Relaxed surfaces of NiTe3 (P2/m)

Miller indices refer to the conventional cell with roughly a = 14.3 Å, b = 3.9 Å, c = 5.3 Å, beta = 91.8°. A slab's termination, or an adsorbate's site, needn't be the most stable one. Unless it was free, the lattice is the bulk crystal's, which may come from another functional.

A (100) slab (6 Ni and 18 Te atoms), relaxed in r2SCAN+rVV10:
24
Lattice="5.2831 0 0 0 7.8102 0 0 0 28.5827" pbc="T T F"
Te 4.718 0 7.135
Te 3.836 2.069 8.709
Te 3.836 5.741 8.709
Te 1.401 0 10.039
Te 1.271 3.905 10.029
Ni 5.154 1.926 10.918
Ni 5.154 5.884 10.918
Te 3.749 0 11.915
Te 3.727 3.905 11.872
Te 1.004 1.942 13.213
Te 1.004 5.868 13.213
Ni 5.038 3.905 14.243
Ni 5.08 0 14.34
Te 3.83 1.963 15.37
Te 3.83 5.847 15.37
Te 1.108 0 16.71
Te 1.086 3.905 16.667
Ni 4.964 1.979 17.665
Ni 4.964 5.832 17.665
Te 3.434 3.905 18.544
Te 3.563 0 18.554
Te 0.998 1.836 19.874
Te 0.998 5.974 19.874
Te 0.116 3.905 21.447

A (100) slab (6 Ni and 18 Te atoms), relaxed in r2SCAN+rVV10 with the first 8 atoms held:
24
Lattice="6.5697 0 0 1.9273 6.2807 0 0 0 26.9331" pbc="T T F"
Te 3.006 2.222 12.033
Te 7.254 5.362 12.033
Te 6.234 2.18 13.178
Te 3.912 5.32 13.178
Ni 4.068 3.007 14.291
Ni 8.317 6.147 14.291
Te 4.224 0.694 15.405
Te 1.903 3.835 15.405
Te 3.026 2.239 7.022
Te 0.806 0.6 7.055
Te 4.158 0.257 8.89
Te 1.464 3.898 8.893
Te 5.034 3.72 9.756
Te 1.003 0.741 9.993
Ni 5.217 1.396 10.913
Ni 2.865 4.578 10.913
Te 0.905 0.669 16.442
Te 5.138 3.798 16.452
Ni 5.322 1.505 17.555
Ni 3 4.646 17.555
Te 3.017 2.23 18.826
Te 7.281 5.382 18.821
Te 6.537 2.413 19.54
Te 4.224 5.541 19.539

A (001) slab (6 Ni and 18 Te atoms), relaxed in r2SCAN+rVV10:
24
Lattice="3.9051 0 0 0 14.3297 0 0 0 22.814" pbc="T T F"
Te 1.953 12.693 7.151
Te 0 3.173 7.405
Te 0 9.581 7.448
Te 1.953 6.2 7.524
Te 0 0.161 8.583
Ni 0 7.35 8.783
Ni 1.953 10.677 8.76
Ni 1.953 3.994 8.874
Te 1.953 8.458 10.026
Te 0 11.707 10.148
Te 0 5.095 10.154
Te 1.953 1.779 10.307
Te 1.953 13.046 12.507
Te 0 3.118 12.666
Te 0 9.731 12.66
Te 1.953 6.367 12.788
Ni 1.953 10.832 13.94
Ni 0 7.476 14.031
Ni 1.953 4.148 14.054
Te 0 0.335 14.231
Te 1.953 8.626 15.29
Te 0 5.245 15.366
Te 0 11.652 15.409
Te 1.953 2.132 15.663

A (201) slab (9 Ni and 27 Te atoms), relaxed in r2SCAN+rVV10:
36
Lattice="3.9051 0 0 0 18.0682 0 0 0 27.4842" pbc="T T F"
Te 0 16.406 7.334
Te 0 1.42 7.839
Ni 1.953 17.908 7.879
Te 1.953 3.999 9.183
Te 0 6.353 9.261
Te 1.953 13.773 9.384
Ni 0 15.435 9.768
Te 1.953 8.456 9.899
Te 1.953 17.015 10.2
Te 0 11.133 11.09
Te 0 1.558 11.321
Ni 1.953 3.271 11.627
Ni 1.953 12.734 11.776
Te 0 4.943 12.192
Te 0 14.359 12.197
Te 1.953 7.348 13.221
Te 1.953 17.036 13.484
Ni 0 0.628 13.742
Te 0 9.662 13.742
Te 1.953 2.288 14
Te 1.953 11.976 14.264
Te 0 4.965 15.287
Te 0 14.381 15.292
Ni 1.953 6.59 15.709
Ni 1.953 16.052 15.857
Te 0 17.766 16.163
Te 0 8.19 16.394
Te 1.953 2.309 17.284
Te 1.953 10.868 17.585
Ni 0 3.889 17.716
Te 1.953 5.551 18.1
Te 0 12.971 18.224
Te 1.953 15.325 18.302
Ni 1.953 1.416 19.605
Te 0 17.904 19.646
Te 0 2.918 20.15

A (101) slab (9 Ni and 27 Te atoms), relaxed in r2SCAN+rVV10 with the first 16 atoms held:
36
Lattice="3.9051 0 0 0 15.4269 0 0 0 29.5436" pbc="T T F"
Ni 1.953 7.553 11.795
Te 1.953 1.767 12.035
Te 0 9.051 12.604
Te 0 3.926 12.99
Te 0 14.227 13.377
Te 1.953 6.085 13.946
Ni 1.953 0.298 14.185
Te 1.953 11.123 14.697
Te 0 1.707 15.202
Ni 0 12.62 15.443
Te 0 8.107 15.684
Te 1.953 14.118 16.189
Ni 1.953 9.516 16.7
Te 1.953 3.729 16.94
Te 0 11.014 17.509
Te 0 5.888 17.895
Te 1.953 15.067 7.247
Te 0 1.854 8.018
Te 0 12.248 8.562
Te 1.953 3.776 9.083
Ni 1.953 13.745 9.41
Te 1.953 9.137 9.774
Te 0 15.205 10.385
Ni 0 10.646 10.568
Te 0 6.138 10.782
Te 1.953 12.124 11.353
Te 0 0.905 18.323
Te 1.953 8.036 18.846
Ni 1.953 2.367 19.131
Te 1.953 13.29 19.345
Te 0 3.753 20.156
Ni 0 14.664 20.268
Te 0 10.201 20.72
Te 1.953 0.72 21.125
Ni 1.953 11.692 21.271
Te 0 12.982 22.255
